Relaxed structures from a DFT study of a neutral In atom on Ga's site in clean GaAs(111)B-2×2

They can include metastable forms and reference structures, such as a clean host or a free molecule. Learned potentials proposed many of the starting structures, and made any amorphous part.

A slab (As72Ga59H18In), relaxed in r2SCAN+rVV10 with the first 45 atoms held:
150
Lattice="13.834 0 0 6.917 11.9806 0 0 0 32.5" pbc="T T F"
H 12.394 0.087 6
H 0.795 1.204 6
H 7.562 2.704 6
H 5.477 4.08 6
H 7.712 5.197 6
H 14.479 6.697 6
H 12.394 8.073 6
H 14.628 9.191 6
H 7.562 10.691 6
As 0 0 6.51
As 6.917 3.994 6.51
As 13.834 7.987 6.51
H 6.917 0 7.4
H 3.458 1.997 7.4
H 10.375 1.997 7.4
H 13.834 3.994 7.4
H 3.459 5.99 7.4
H 10.376 5.99 7.4
H 6.917 7.987 7.4
H 10.376 9.984 7.4
H 17.293 9.984 7.4
Ga 0 0 8.97
Ga 6.917 0 8.97
Ga 3.458 1.997 8.97
Ga 10.375 1.997 8.97
Ga 6.917 3.994 8.97
Ga 13.834 3.994 8.97
Ga 3.459 5.99 8.97
Ga 10.376 5.99 8.97
Ga 6.917 7.987 8.97
Ga 13.834 7.987 8.97
Ga 10.376 9.984 8.97
Ga 17.293 9.984 8.97
As 2.306 0 9.785
As 9.223 0 9.785
As 5.764 1.997 9.785
As 12.681 1.997 9.785
As 2.306 3.994 9.785
As 9.223 3.994 9.785
As 5.764 5.99 9.785
As 12.681 5.99 9.785
As 9.223 7.987 9.785
As 16.14 7.987 9.785
As 5.764 9.984 9.785
As 12.681 9.984 9.785
Ga 2.281 0 12.244
Ga 9.214 0 12.205
Ga 5.781 2.011 12.23
Ga 12.7 1.982 12.23
Ga 9.198 3.994 12.243
Ga 16.126 3.994 12.203
Ga 5.781 5.977 12.23
Ga 12.699 6.006 12.23
Ga 9.214 7.988 12.205
Ga 16.115 7.987 12.244
Ga 5.784 9.995 12.229
Ga 12.701 9.974 12.229
As 4.616 0.001 13.02
As 4.598 3.994 13.003
As 11.533 3.994 13.017
As 4.615 7.987 13.02
As 11.523 7.992 13.003
As 18.44 11.976 13.003
As 8.073 1.986 13.069
As 14.99 2.006 13.072
As 8.073 6.001 13.069
As 14.99 5.981 13.072
As 8.074 9.974 13.072
As 14.991 9.994 13.072
Ga 4.6 3.994 15.42
Ga 11.535 7.998 15.42
Ga 18.452 11.971 15.42
Ga 4.621 0.001 15.489
Ga 8.066 1.989 15.518
Ga 14.982 2.004 15.523
Ga 11.539 3.994 15.484
Ga 8.066 5.999 15.518
Ga 14.982 5.984 15.523
Ga 4.621 7.986 15.488
Ga 8.067 9.976 15.523
Ga 14.984 9.992 15.523
As 13.807 -0.001 16.293
As 3.475 2.016 16.284
As 10.4 1.964 16.262
As 6.875 3.993 16.271
As 3.475 5.971 16.284
As 10.4 6.023 16.261
As 13.807 7.987 16.293
As 10.393 9.965 16.284
As 17.31 10.002 16.284
As 6.913 0.001 16.371
As 13.829 3.993 16.371
As 6.913 7.986 16.371
Ga 13.773 0.005 18.734
Ga 10.42 1.93 18.701
Ga 3.497 2.044 18.727
Ga 6.835 3.994 18.707
Ga 3.497 5.944 18.728
Ga 10.42 6.058 18.7
Ga 13.773 7.982 18.734
Ga 10.405 9.932 18.728
Ga 17.322 10.036 18.727
Ga 6.916 0.001 18.843
Ga 13.83 3.994 18.843
Ga 6.916 7.986 18.843
As 9.223 3.994 19.16
As 2.307 0 19.316
As 16.14 7.987 19.315
As 2.322 3.993 19.642
As 9.236 0.004 19.658
As 5.763 2.008 19.668
As 12.673 1.989 19.668
As 5.763 5.979 19.668
As 12.673 5.997 19.668
As 9.236 7.983 19.658
As 12.675 9.972 19.653
As 19.592 9.996 19.652
Ga 2.307 0.001 21.681
In 9.224 3.995 21.675
Ga 16.141 7.988 21.68
Ga 2.495 3.994 22.128
Ga 12.587 9.821 22.135
Ga 19.505 10.147 22.135
Ga 12.61 1.824 22.162
Ga 5.65 2.145 22.161
Ga 5.65 5.843 22.162
Ga 12.611 6.164 22.161
Ga 9.409 8.013 22.154
Ga 16.327 11.956 22.154
As 1.215 1.918 22.695
As 15.049 6.07 22.694
As 18.346 8 22.697
As 15.026 9.892 22.695
As 8.11 10.077 22.694
As 11.429 11.968 22.697
As 8.057 1.971 22.801
As 11.558 3.994 22.805
As 8.056 6.017 22.802
As 4.602 3.993 23.323
As 11.532 7.994 23.323
As 18.449 11.973 23.323
As 1.601 1.249 25.014
As 15.434 6.74 25.013
As 17.573 8 25.015
As 15.412 9.222 25.013
As 8.495 10.747 25.012
As 10.656 11.968 25.015
As 8.504 2.748 25.083
As 10.661 3.994 25.085
As 8.504 5.24 25.083

A slab (As72Ga59H18In), relaxed in r2SCAN+rVV10 with the first 45 atoms held:
150
Lattice="13.834 0 0 6.917 11.9806 0 0 0 32.5" pbc="T T F"
H 12.394 0.087 6
H 0.795 1.204 6
H 7.562 2.704 6
H 5.477 4.08 6
H 7.712 5.197 6
H 14.479 6.697 6
H 12.394 8.073 6
H 14.628 9.191 6
H 7.562 10.691 6
As 0 0 6.51
As 6.917 3.994 6.51
As 13.834 7.987 6.51
H 6.917 0 7.4
H 3.458 1.997 7.4
H 10.375 1.997 7.4
H 13.834 3.994 7.4
H 3.459 5.99 7.4
H 10.376 5.99 7.4
H 6.917 7.987 7.4
H 10.376 9.984 7.4
H 17.293 9.984 7.4
Ga 0 0 8.97
Ga 6.917 0 8.97
Ga 3.458 1.997 8.97
Ga 10.375 1.997 8.97
Ga 6.917 3.994 8.97
Ga 13.834 3.994 8.97
Ga 3.459 5.99 8.97
Ga 10.376 5.99 8.97
Ga 6.917 7.987 8.97
Ga 13.834 7.987 8.97
Ga 10.376 9.984 8.97
Ga 17.293 9.984 8.97
As 2.306 0 9.785
As 9.223 0 9.785
As 5.764 1.997 9.785
As 12.681 1.997 9.785
As 2.306 3.994 9.785
As 9.223 3.994 9.785
As 5.764 5.99 9.785
As 12.681 5.99 9.785
As 9.223 7.987 9.785
As 16.14 7.987 9.785
As 5.764 9.984 9.785
As 12.681 9.984 9.785
Ga 2.282 0.002 12.241
Ga 9.215 -0.001 12.203
Ga 5.781 2.012 12.23
Ga 12.699 1.983 12.231
Ga 9.199 3.994 12.243
Ga 16.132 3.994 12.204
Ga 5.781 5.976 12.231
Ga 12.697 6.006 12.229
Ga 9.215 7.987 12.204
Ga 16.115 7.988 12.243
Ga 5.78 9.999 12.23
Ga 12.698 9.97 12.231
As 4.615 0.001 13.018
As 11.52 0 13.013
As 4.603 3.994 13.014
As 11.533 3.994 13.018
As 4.615 7.988 13.017
As 11.521 7.987 13.013
As 8.074 1.985 13.063
As 14.991 2.007 13.07
As 8.073 6 13.069
As 14.988 5.98 13.063
As 8.074 9.975 13.062
As 14.99 9.994 13.07
Ga 11.528 0.001 15.434
Ga 4.612 3.994 15.436
Ga 11.529 7.987 15.434
Ga 4.621 0.002 15.486
Ga 8.067 1.986 15.509
Ga 14.984 2.006 15.52
Ga 11.54 3.994 15.486
Ga 8.067 5.998 15.518
Ga 14.979 5.983 15.509
Ga 4.621 7.988 15.484
Ga 8.067 9.979 15.507
Ga 14.982 9.993 15.52
As 3.476 2.016 16.287
As 10.39 1.98 16.279
As 6.896 3.987 16.282
As 3.467 5.974 16.272
As 10.393 6.008 16.282
As 13.81 7.986 16.288
As 10.39 9.966 16.275
As 17.308 10.002 16.282
As 20.726 11.979 16.285
As 6.912 0.003 16.368
As 13.832 3.994 16.368
As 6.916 7.993 16.357
Ga 3.491 2.045 18.731
Ga 10.405 1.954 18.72
Ga 6.863 3.987 18.718
Ga 3.483 5.944 18.711
Ga 10.41 6.038 18.724
Ga 13.78 7.987 18.727
Ga 10.404 9.934 18.715
Ga 17.323 10.034 18.724
Ga 20.692 11.976 18.722
Ga 6.912 0.005 18.839
Ga 13.837 3.994 18.84
Ga 6.919 7.995 18.826
As 9.224 3.997 19.33
As 16.143 7.989 19.329
As 9.222 11.977 19.314
As 9.235 0.004 19.641
As 12.677 1.982 19.637
As 5.759 5.981 19.588
As 9.239 7.985 19.646
As 12.672 9.972 19.637
As 5.758 2.012 19.667
As 2.325 3.996 19.657
As 12.68 6.001 19.651
As 19.59 9.995 19.656
Ga 9.26 3.988 21.698
Ga 16.117 8.016 21.698
Ga 9.214 11.966 21.679
Ga 9.404 0.016 22.129
Ga 12.588 1.83 22.116
Ga 12.605 6.154 22.136
Ga 9.449 8.001 22.134
Ga 12.582 9.82 22.116
Ga 19.498 10.186 22.141
Ga 5.656 2.126 22.161
Ga 2.473 3.964 22.154
In 5.653 5.799 22.235
As 1.176 1.896 22.684
As 8.115 2.086 22.705
As 11.483 3.981 22.686
As 15.043 6.073 22.705
As 14.999 9.94 22.683
As 8.108 10.048 22.692
As 11.428 11.95 22.687
As 8.245 5.914 22.767
As 18.291 8.1 22.77
As 11.518 0.029 23.313
As 11.557 7.993 23.312
As 4.514 3.828 23.445
As 1.581 1.228 25.002
As 8.566 2.732 25.024
As 10.755 3.906 25.013
As 15.374 6.788 25.023
As 15.298 9.271 25.011
As 8.498 10.726 25.009
As 10.648 11.966 25.005
As 8.65 5.216 25.068
As 17.484 8.102 25.07

A slab (As72Ga59H18In), relaxed in r2SCAN+rVV10 with the first 45 atoms held:
150
Lattice="13.834 0 0 6.917 11.9806 0 0 0 32.5" pbc="T T F"
H 12.394 0.087 6
H 0.795 1.204 6
H 7.562 2.704 6
H 5.477 4.08 6
H 7.712 5.197 6
H 14.479 6.697 6
H 12.394 8.073 6
H 14.628 9.191 6
H 7.562 10.691 6
As 0 0 6.51
As 6.917 3.994 6.51
As 13.834 7.987 6.51
H 6.917 0 7.4
H 3.458 1.997 7.4
H 10.375 1.997 7.4
H 13.834 3.994 7.4
H 3.459 5.99 7.4
H 10.376 5.99 7.4
H 6.917 7.987 7.4
H 10.376 9.984 7.4
H 17.293 9.984 7.4
Ga 0 0 8.97
Ga 6.917 0 8.97
Ga 3.458 1.997 8.97
Ga 10.375 1.997 8.97
Ga 6.917 3.994 8.97
Ga 13.834 3.994 8.97
Ga 3.459 5.99 8.97
Ga 10.376 5.99 8.97
Ga 6.917 7.987 8.97
Ga 13.834 7.987 8.97
Ga 10.376 9.984 8.97
Ga 17.293 9.984 8.97
As 2.306 0 9.785
As 9.223 0 9.785
As 5.764 1.997 9.785
As 12.681 1.997 9.785
As 2.306 3.994 9.785
As 9.223 3.994 9.785
As 5.764 5.99 9.785
As 12.681 5.99 9.785
As 9.223 7.987 9.785
As 16.14 7.987 9.785
As 5.764 9.984 9.785
As 12.681 9.984 9.785
Ga 2.281 0.002 12.244
Ga 5.78 2.011 12.231
Ga 12.698 1.982 12.232
Ga 9.2 3.994 12.243
Ga 16.121 3.994 12.2
Ga 5.78 5.977 12.231
Ga 12.698 6.007 12.232
Ga 9.219 7.996 12.2
Ga 16.115 7.986 12.245
Ga 5.783 9.998 12.232
Ga 12.7 9.971 12.232
Ga 16.136 11.973 12.2
As 4.615 0 13.022
As 4.59 3.994 12.997
As 11.533 3.994 13.021
As 4.615 7.987 13.022
As 11.522 7.989 13.016
As 18.439 11.979 13.016
As 8.079 1.976 13.053
As 14.989 2.006 13.074
As 8.079 6.011 13.053
As 14.989 5.981 13.074
As 8.073 9.975 13.074
As 14.99 9.992 13.073
Ga 11.531 0 15.438
Ga 4.593 3.994 15.413
Ga 11.531 7.988 15.438
Ga 4.62 0 15.49
Ga 8.076 1.972 15.496
Ga 14.985 2.004 15.525
Ga 11.541 3.994 15.489
Ga 8.076 6.015 15.495
Ga 14.985 5.983 15.526
Ga 4.62 7.988 15.49
Ga 8.064 9.976 15.525
Ga 14.981 9.992 15.524
As 6.896 3.993 16.166
As 13.809 0 16.298
As 3.477 2.015 16.295
As 10.394 1.978 16.287
As 3.477 5.973 16.295
As 10.394 6.009 16.287
As 13.809 7.987 16.298
As 10.391 9.965 16.287
As 17.308 10.003 16.287
As 6.911 0.001 16.376
As 13.832 3.993 16.375
As 6.911 7.985 16.376
Ga 13.774 0.001 18.739
Ga 10.441 1.932 18.731
Ga 3.462 2.023 18.741
In 6.832 3.994 18.749
Ga 3.462 5.965 18.742
Ga 10.441 6.056 18.731
Ga 13.773 7.987 18.739
Ga 10.403 9.931 18.73
Ga 17.319 10.038 18.73
Ga 13.836 3.993 18.847
Ga 6.909 8.021 18.85
Ga 13.826 11.947 18.85
As 16.124 8.006 19.338
As 9.207 11.962 19.338
As 9.341 3.994 19.357
As 9.233 0.005 19.652
As 5.687 1.888 19.732
As 12.697 1.982 19.668
As 2.321 3.994 19.658
As 12.697 6.004 19.668
As 5.687 6.098 19.733
As 9.233 7.982 19.651
As 12.664 9.952 19.663
As 19.581 10.015 19.663
Ga 9.246 3.995 21.715
Ga 16.139 7.992 21.706
Ga 9.222 11.978 21.706
Ga 9.406 0.002 22.141
Ga 9.406 7.986 22.141
Ga 12.579 9.818 22.149
Ga 19.497 10.15 22.149
Ga 12.589 1.834 22.154
Ga 5.656 2.136 22.199
Ga 2.488 3.994 22.15
Ga 5.655 5.851 22.2
Ga 12.59 6.153 22.154
As 1.196 1.917 22.715
As 8.114 2.075 22.708
As 11.454 3.994 22.735
As 8.113 5.913 22.708
As 15.031 6.071 22.714
As 18.343 8.005 22.748
As 15.02 9.914 22.702
As 8.103 10.055 22.702
As 11.426 11.962 22.748
As 11.521 0.003 23.325
As 4.598 3.993 23.341
As 11.521 7.983 23.324
As 1.568 1.226 25.034
As 8.506 2.752 25.029
As 10.657 3.994 25.047
As 8.507 5.236 25.028
As 15.403 6.761 25.034
As 15.377 9.245 25.027
As 8.46 10.722 25.027
As 17.539 8.028 25.057
As 10.621 11.939 25.056

A slab (As72Ga59H18In), relaxed in r2SCAN+rVV10 with the first 45 atoms held:
150
Lattice="13.834 0 0 6.917 11.9806 0 0 0 32.5" pbc="T T F"
H 12.394 0.087 6
H 0.795 1.204 6
H 7.562 2.704 6
H 5.477 4.08 6
H 7.712 5.197 6
H 14.479 6.697 6
H 12.394 8.073 6
H 14.628 9.191 6
H 7.562 10.691 6
As 0 0 6.51
As 6.917 3.994 6.51
As 13.834 7.987 6.51
H 6.917 0 7.4
H 3.458 1.997 7.4
H 10.375 1.997 7.4
H 13.834 3.994 7.4
H 3.459 5.99 7.4
H 10.376 5.99 7.4
H 6.917 7.987 7.4
H 10.376 9.984 7.4
H 17.293 9.984 7.4
Ga 0 0 8.97
Ga 6.917 0 8.97
Ga 3.458 1.997 8.97
Ga 10.375 1.997 8.97
Ga 6.917 3.994 8.97
Ga 13.834 3.994 8.97
Ga 3.459 5.99 8.97
Ga 10.376 5.99 8.97
Ga 6.917 7.987 8.97
Ga 13.834 7.987 8.97
Ga 10.376 9.984 8.97
Ga 17.293 9.984 8.97
As 2.306 0 9.785
As 9.223 0 9.785
As 5.764 1.997 9.785
As 12.681 1.997 9.785
As 2.306 3.994 9.785
As 9.223 3.994 9.785
As 5.764 5.99 9.785
As 12.681 5.99 9.785
As 9.223 7.987 9.785
As 16.14 7.987 9.785
As 5.764 9.984 9.785
As 12.681 9.984 9.785
Ga 2.286 0.009 12.238
Ga 9.214 -0.001 12.206
Ga 5.782 2.013 12.232
Ga 12.7 1.982 12.232
Ga 9.203 3.985 12.238
Ga 16.131 3.995 12.206
Ga 5.78 5.974 12.23
Ga 12.697 6.005 12.232
Ga 9.217 7.987 12.205
Ga 16.105 7.987 12.238
Ga 5.78 10.001 12.23
Ga 12.697 9.971 12.232
As 4.616 0.001 13.021
As 11.52 0.001 13.017
As 4.603 3.993 13.017
As 11.533 3.992 13.021
As 11.521 7.987 13.017
As 18.437 7.987 12.999
As 8.073 1.985 13.073
As 14.99 2.008 13.073
As 8.079 5.989 13.052
As 14.988 5.98 13.073
As 8.079 9.985 13.052
As 14.988 9.994 13.073
Ga 11.527 0.002 15.44
Ga 4.61 3.992 15.44
Ga 11.531 7.987 15.44
Ga 4.622 -0.001 15.49
Ga 8.064 1.989 15.524
Ga 14.981 2.005 15.524
Ga 11.539 3.995 15.49
Ga 8.075 5.982 15.494
Ga 14.983 5.982 15.524
Ga 18.436 7.987 15.459
Ga 8.075 9.993 15.494
Ga 14.983 9.993 15.524
As 6.912 7.987 16.246
As 13.807 0 16.299
As 3.473 2.012 16.288
As 10.39 1.981 16.289
As 6.89 3.994 16.299
As 3.475 5.971 16.289
As 10.392 6.009 16.289
As 13.811 7.987 16.298
As 10.392 9.965 16.29
As 17.309 10.003 16.289
As 6.912 0 16.375
As 13.829 3.993 16.375
Ga 13.769 0.035 18.741
Ga 3.486 2.036 18.731
Ga 10.402 1.959 18.732
Ga 6.852 3.959 18.741
Ga 3.464 5.921 18.734
Ga 10.441 6.026 18.734
Ga 13.785 7.987 18.738
Ga 10.44 9.949 18.734
Ga 17.298 10.055 18.734
Ga 6.914 0 18.848
Ga 13.831 3.993 18.848
In 6.914 7.987 18.856
As 9.219 4.001 19.33
As 16.149 7.987 19.33
As 9.219 11.973 19.33
As 9.223 0.02 19.656
As 5.748 1.985 19.666
As 12.665 2.008 19.667
As 2.306 3.974 19.656
As 5.693 5.866 19.719
As 12.7 5.998 19.666
As 9.367 7.987 19.708
As 12.699 9.975 19.666
As 19.527 10.107 19.719
Ga 9.22 4 21.698
Ga 16.146 7.988 21.698
Ga 9.22 11.977 21.698
Ga 9.41 0.007 22.146
Ga 2.493 3.987 22.146
Ga 12.58 1.839 22.154
Ga 5.665 2.155 22.153
Ga 5.654 5.802 22.195
Ga 12.594 6.156 22.153
Ga 9.441 7.987 22.188
Ga 12.592 9.819 22.154
Ga 19.49 10.173 22.195
As 1.191 1.918 22.704
As 8.11 2.077 22.704
As 11.439 4 22.707
As 8.111 5.919 22.712
As 15.038 6.064 22.704
As 18.361 7.987 22.715
As 15.036 9.911 22.704
As 8.113 10.057 22.712
As 11.439 11.975 22.707
As 11.51 0.029 23.362
As 4.593 3.964 23.361
As 11.56 7.987 23.361
As 3.738 0 25.025
As 1.588 1.242 25.023
As 8.506 2.752 25.023
As 10.656 3.994 25.025
As 8.506 5.235 25.028
As 15.422 6.745 25.023
As 17.571 7.987 25.03
As 15.422 9.229 25.023
As 8.506 10.74 25.028

A slab (As72Ga59H18In), relaxed in r2SCAN+rVV10 with the first 45 atoms held:
150
Lattice="13.834 0 0 6.917 11.9806 0 0 0 32.5" pbc="T T F"
H 12.394 0.087 6
H 0.795 1.204 6
H 7.562 2.704 6
H 5.477 4.08 6
H 7.712 5.197 6
H 14.479 6.697 6
H 12.394 8.073 6
H 14.628 9.191 6
H 7.562 10.691 6
As 0 0 6.51
As 6.917 3.994 6.51
As 13.834 7.987 6.51
H 6.917 0 7.4
H 3.458 1.997 7.4
H 10.375 1.997 7.4
H 13.834 3.994 7.4
H 3.459 5.99 7.4
H 10.376 5.99 7.4
H 6.917 7.987 7.4
H 10.376 9.984 7.4
H 17.293 9.984 7.4
Ga 0 0 8.97
Ga 6.917 0 8.97
Ga 3.458 1.997 8.97
Ga 10.375 1.997 8.97
Ga 6.917 3.994 8.97
Ga 13.834 3.994 8.97
Ga 3.459 5.99 8.97
Ga 10.376 5.99 8.97
Ga 6.917 7.987 8.97
Ga 13.834 7.987 8.97
Ga 10.376 9.984 8.97
Ga 17.293 9.984 8.97
As 2.306 0 9.785
As 9.223 0 9.785
As 5.764 1.997 9.785
As 12.681 1.997 9.785
As 2.306 3.994 9.785
As 9.223 3.994 9.785
As 5.764 5.99 9.785
As 12.681 5.99 9.785
As 9.223 7.987 9.785
As 16.14 7.987 9.785
As 5.764 9.984 9.785
As 12.681 9.984 9.785
Ga 2.28 0 12.246
Ga 9.213 0 12.207
Ga 5.78 2.011 12.233
Ga 12.699 1.983 12.233
Ga 9.206 3.979 12.234
Ga 16.131 3.993 12.207
Ga 5.765 5.976 12.222
Ga 12.7 6.005 12.233
Ga 9.223 8.003 12.196
Ga 16.115 7.988 12.246
Ga 5.78 10 12.234
Ga 12.699 9.969 12.233
As 11.52 0.002 13.02
As 4.602 3.991 13.023
As 11.535 3.994 13.027
As 8.074 5.999 12.965
As 4.615 7.99 13.028
As 11.523 7.987 13.023
As 11.531 11.979 13.024
As 8.071 1.984 13.079
As 14.99 2.006 13.076
As 14.991 5.98 13.075
As 8.07 9.976 13.08
As 14.99 9.994 13.076
Ga 11.525 0.007 15.443
Ga 4.58 3.971 15.447
Ga 11.564 8.004 15.447
Ga 8.061 1.952 15.532
Ga 14.982 2.004 15.527
Ga 11.573 3.979 15.497
Ga 14.989 5.983 15.527
Ga 18.426 8.01 15.499
Ga 8.061 10.013 15.533
Ga 14.983 9.992 15.527
Ga 11.535 11.975 15.493
In 8.065 5.999 15.553
As 13.799 0.023 16.307
As 3.458 1.995 16.298
As 10.389 1.984 16.294
As 3.479 5.973 16.294
As 10.527 6.009 16.345
As 13.834 7.992 16.307
As 10.389 9.962 16.294
As 17.293 10.021 16.298
As 6.822 3.877 16.355
As 13.854 3.989 16.383
As 6.844 8.103 16.436
As 13.82 11.957 16.383
Ga 13.772 0.005 18.748
Ga 3.488 2.04 18.742
Ga 10.406 1.952 18.738
Ga 3.49 5.944 18.738
Ga 13.781 7.987 18.748
Ga 10.407 9.937 18.738
Ga 17.321 10.037 18.742
Ga 6.844 3.971 18.78
Ga 10.434 6.039 18.773
Ga 13.836 3.994 18.857
Ga 6.9 8.012 18.89
Ga 13.829 11.976 18.856
As 9.221 3.997 19.334
As 16.144 7.989 19.34
As 9.22 11.978 19.34
As 9.234 0.004 19.661
As 5.747 1.989 19.695
As 12.673 1.991 19.671
As 2.324 3.993 19.661
As 5.756 5.981 19.671
As 12.697 6.001 19.695
As 9.236 7.989 19.661
As 12.674 9.969 19.671
As 19.581 10.014 19.695
Ga 2.304 -0.001 21.707
Ga 9.223 3.995 21.702
Ga 16.143 7.989 21.707
Ga 9.41 7.989 22.149
Ga 9.409 0.003 22.15
Ga 12.584 1.838 22.158
Ga 5.665 2.151 22.174
Ga 2.495 3.994 22.15
Ga 5.668 5.83 22.157
Ga 12.598 6.154 22.173
Ga 12.585 9.821 22.158
Ga 19.497 10.16 22.173
As 1.195 1.923 22.712
As 8.112 2.075 22.713
As 11.441 3.997 22.716
As 8.113 5.917 22.709
As 15.039 6.068 22.723
As 18.36 7.992 22.719
As 15.03 9.91 22.712
As 8.109 10.06 22.716
As 11.436 11.975 22.727
As 11.519 0.013 23.344
As 4.609 3.996 23.335
As 11.525 7.989 23.335
As 1.582 1.242 25.031
As 8.505 2.755 25.03
As 10.654 3.997 25.032
As 8.504 5.239 25.028
As 15.433 6.75 25.039
As 17.578 7.997 25.036
As 15.425 9.234 25.031
As 8.493 10.739 25.034
As 10.646 11.974 25.042

A slab (As72Ga59H18In), relaxed in r2SCAN+rVV10 with the first 45 atoms held:
150
Lattice="13.834 0 0 6.917 11.9806 0 0 0 32.5" pbc="T T F"
H 12.394 0.087 6
H 0.795 1.204 6
H 7.562 2.704 6
H 5.477 4.08 6
H 7.712 5.197 6
H 14.479 6.697 6
H 12.394 8.073 6
H 14.628 9.191 6
H 7.562 10.691 6
As 0 0 6.51
As 6.917 3.994 6.51
As 13.834 7.987 6.51
H 6.917 0 7.4
H 3.458 1.997 7.4
H 10.375 1.997 7.4
H 13.834 3.994 7.4
H 3.459 5.99 7.4
H 10.376 5.99 7.4
H 6.917 7.987 7.4
H 10.376 9.984 7.4
H 17.293 9.984 7.4
Ga 0 0 8.97
Ga 6.917 0 8.97
Ga 3.458 1.997 8.97
Ga 10.375 1.997 8.97
Ga 6.917 3.994 8.97
Ga 13.834 3.994 8.97
Ga 3.459 5.99 8.97
Ga 10.376 5.99 8.97
Ga 6.917 7.987 8.97
Ga 13.834 7.987 8.97
Ga 10.376 9.984 8.97
Ga 17.293 9.984 8.97
As 2.306 0 9.785
As 9.223 0 9.785
As 5.764 1.997 9.785
As 12.681 1.997 9.785
As 2.306 3.994 9.785
As 9.223 3.994 9.785
As 5.764 5.99 9.785
As 12.681 5.99 9.785
As 9.223 7.987 9.785
As 16.14 7.987 9.785
As 5.764 9.984 9.785
As 12.681 9.984 9.785
Ga 2.281 -0.001 12.246
Ga 9.215 0.001 12.207
Ga 5.791 1.996 12.222
Ga 12.698 1.981 12.233
Ga 9.2 3.994 12.246
Ga 16.11 3.994 12.196
Ga 5.792 5.993 12.222
Ga 12.698 6.007 12.233
Ga 9.215 7.987 12.208
Ga 16.115 7.989 12.246
Ga 5.781 10 12.233
Ga 12.698 9.969 12.233
As 4.603 3.994 12.893
As 11.521 0 13.022
As 11.534 3.994 13.025
As 4.614 7.99 13.029
As 11.521 7.987 13.022
As 11.531 11.978 13.029
As 8.077 1.987 13.081
As 14.989 2.003 13.081
As 8.077 6 13.081
As 14.988 5.984 13.081
As 8.072 9.973 13.076
As 14.99 9.995 13.076
Ga 11.529 0 15.446
Ga 11.529 7.987 15.446
Ga 8.101 1.974 15.533
Ga 14.953 1.983 15.533
In 4.612 3.993 15.453
Ga 11.544 3.994 15.494
Ga 8.1 6.013 15.533
Ga 14.953 6.005 15.533
Ga 18.451 8.025 15.499
Ga 8.063 9.972 15.528
Ga 14.98 9.997 15.528
Ga 11.534 11.943 15.499
As 3.41 1.901 16.345
As 10.416 1.976 16.301
As 10.416 6.011 16.301
As 17.244 6.086 16.345
As 13.794 8.006 16.31
As 10.383 9.943 16.301
As 17.3 10.024 16.301
As 20.711 11.962 16.31
As 6.911 0.003 16.38
As 7.022 3.993 16.355
As 13.834 3.993 16.38
As 6.911 7.984 16.38
Ga 10.414 1.949 18.746
Ga 10.413 6.039 18.745
Ga 10.406 9.932 18.746
Ga 17.323 10.037 18.745
Ga 3.478 2.022 18.773
Ga 6.885 3.994 18.78
Ga 3.478 5.966 18.773
Ga 13.773 7.992 18.752
Ga 20.69 11.976 18.752
Ga 6.915 0 18.853
Ga 13.831 3.994 18.853
Ga 6.915 7.988 18.853
As 9.245 3.994 19.366
As 16.13 8.006 19.366
As 9.213 11.962 19.366
As 9.236 0.004 19.665
As 5.76 2.005 19.672
As 12.68 1.985 19.675
As 2.319 3.994 19.661
As 5.76 5.981 19.672
As 12.68 6.001 19.675
As 9.236 7.983 19.665
As 12.673 9.977 19.675
As 19.59 9.991 19.675
Ga 9.24 3.995 21.728
Ga 16.133 8.002 21.727
Ga 9.216 11.968 21.728
Ga 9.41 0.003 22.155
Ga 12.59 1.835 22.163
Ga 5.673 2.158 22.158
Ga 2.493 3.994 22.151
Ga 5.671 5.831 22.158
Ga 12.592 6.153 22.161
Ga 9.41 7.984 22.155
Ga 12.585 9.825 22.162
Ga 19.504 10.144 22.162
As 4.522 0 22.724
As 1.198 1.92 22.721
As 8.117 2.074 22.721
As 11.453 3.994 22.737
As 8.116 5.914 22.721
As 15.033 6.068 22.72
As 18.356 7.988 22.723
As 15.025 9.919 22.734
As 8.109 10.05 22.733
As 11.527 -0.001 23.333
As 4.611 3.993 23.329
As 11.527 7.987 23.333
As 3.739 0 25.043
As 1.589 1.242 25.041
As 8.506 2.753 25.041
As 8.505 5.236 25.041
As 15.424 6.745 25.041
As 17.574 7.987 25.043
As 15.423 9.229 25.049
As 8.506 10.739 25.049
As 10.656 3.994 25.052
